Relaxed crystal structures

KTa3S6 (P-62m), relaxed in r2SCAN:
{"group": "P-62m", "cell": {"a": 5.807, "c": 8.17}, "sites": [["K", "1b", 0, 0, 0.5], ["Ta", "3f", 0.6681, 0, 0], ["S", "6i", 0.3353, 0, 0.1887]]}

CdTa3S6 (P6322), relaxed in r2SCAN:
{"group": "P6_322", "cell": {"a": 5.815, "c": 13.465}, "sites": [["Cd", "2c", "1/3", "2/3", 0.25], ["Ta", "2a", 0, 0, 0], ["Ta", "4f", "1/3", "2/3", 0.9991], ["S", "12i", 0.3334, 0.0054, 0.3851]]}

CoTa3S6 (P6322), relaxed in r2SCAN:
{"group": "P6_322", "cell": {"a": 5.771, "c": 12.031}, "sites": [["Co", "2c", "1/3", "2/3", 0.25], ["Ta", "2a", 0, 0, 0], ["Ta", "4f", "1/3", "2/3", 0.9984], ["S", "12i", 0.3322, -0.0004, 0.3706]]}

CoTa3Se6 (P6322), relaxed in r2SCAN:
{"group": "P6_322", "cell": {"a": 6.022, "c": 12.659}, "sites": [["Co", "2c", "1/3", "2/3", 0.25], ["Ta", "2a", 0, 0, 0], ["Ta", "4f", "1/3", "2/3", 1.0007], ["Se", "12i", 0.3333, 0.0038, 0.3694]]}

ZnTa3Se6 (P6322), relaxed in r2SCAN:
{"group": "P6_322", "cell": {"a": 6.052, "c": 12.984}, "sites": [["Zn", "2c", "1/3", "2/3", 0.25], ["Ta", "2a", 0, 0, 0], ["Ta", "4f", "1/3", "2/3", 1.0013], ["Se", "12i", 0.3344, 0.0089, 0.3729]]}

ZnTa3S6 (P6322), relaxed in r2SCAN:
{"group": "P6_322", "cell": {"a": 5.8, "c": 12.416}, "sites": [["Zn", "2c", "1/3", "2/3", 0.25], ["Ta", "2a", 0, 0, 0], ["Ta", "4f", "1/3", "2/3", 0.999], ["S", "12i", 0.3331, 0.004, 0.375]]}

GaTa3Se6 (P6322), relaxed in r2SCAN:
{"group": "P6_322", "cell": {"a": 6.021, "c": 15.377}, "sites": [["Ga", "2c", "1/3", "2/3", 0.25], ["Ta", "2a", 0, 0, 0], ["Ta", "4f", "1/3", "2/3", 0.9997], ["Se", "12i", 0.3333, 0.0004, 0.3925]]}

ZnTa3S6 (P63/mcm), relaxed in PBEsol:
{"group": "P6_3/mcm", "cell": {"a": 5.69, "c": 12.871}, "sites": [["Zn", "2b", 0, 0, 0], ["Ta", "6g", 0.3377, 0, 0.25], ["S", "12k", 0.6718, 0, 0.128]]}

Ta3TcS6 (P6322), relaxed in r2SCAN:
{"group": "P6_322", "cell": {"a": 5.767, "c": 12.02}, "sites": [["Tc", "2c", "1/3", "2/3", 0.25], ["Ta", "2a", 0, 0, 0], ["Ta", "4f", "1/3", "2/3", -0.0032], ["S", "12i", 0.3313, -0.0036, 0.3705]]}

Ta3TcS6 (P63/mcm), no spin, relaxed in r2SCAN:
{"group": "P6_3/mcm", "cell": {"a": 5.735, "c": 12.635}, "sites": [["Tc", "2b", 0, 0, 0], ["Ta", "6g", 0.3431, 0, 0.25], ["S", "12k", 0.6774, 0, 0.1253]]}

ZnTa3S6 (P21/m), relaxed in PBEsol:
{"group": "P2_1/m", "cell": {"a": 5.822, "b": 9.868, "c": 6.692, "beta": 74.75}, "sites": [["Zn", "2e", 0.8018, 0.75, 0.5013], ["Ta", "2e", 0.2826, 0.75, -0.0041], ["Ta", "4f", 0.2753, 0.0661, 0.0005], ["S", "2e", 0.5241, 0.75, 0.2386], ["S", "4f", 0.4948, 0.0893, 0.2643], ["S", "2e", 0.9768, 0.75, 0.7869], ["S", "4f", 0.9947, 0.0897, 0.7691]]}

ZnTa3Te6 (P6322), relaxed in r2SCAN:
{"group": "P6_322", "cell": {"a": 6.525, "c": 13.944}, "sites": [["Zn", "2c", "1/3", "2/3", 0.25], ["Ta", "2a", 0, 0, 0], ["Ta", "4f", "1/3", "2/3", 0.0028], ["Te", "12i", 0.335, 0.0106, 0.373]]}

Ta3AsS6 (P63/mcm), relaxed in PBEsol:
{"group": "P6_3/mcm", "cell": {"a": 5.69, "c": 13.085}, "sites": [["As", "2b", 0, 0, 0], ["Ta", "6g", 0.3334, 0, 0.25], ["S", "12k", 0.672, 0, 0.129]]}

NiTa3S6 (P6322), relaxed in r2SCAN:
{"group": "P6_322", "cell": {"a": 5.768, "c": 12.02}, "sites": [["Ni", "2c", "1/3", "2/3", 0.25], ["Ta", "2a", 0, 0, 0], ["Ta", "4f", "1/3", "2/3", 0.9972], ["S", "12i", 0.3324, -0.0005, 0.3703]]}
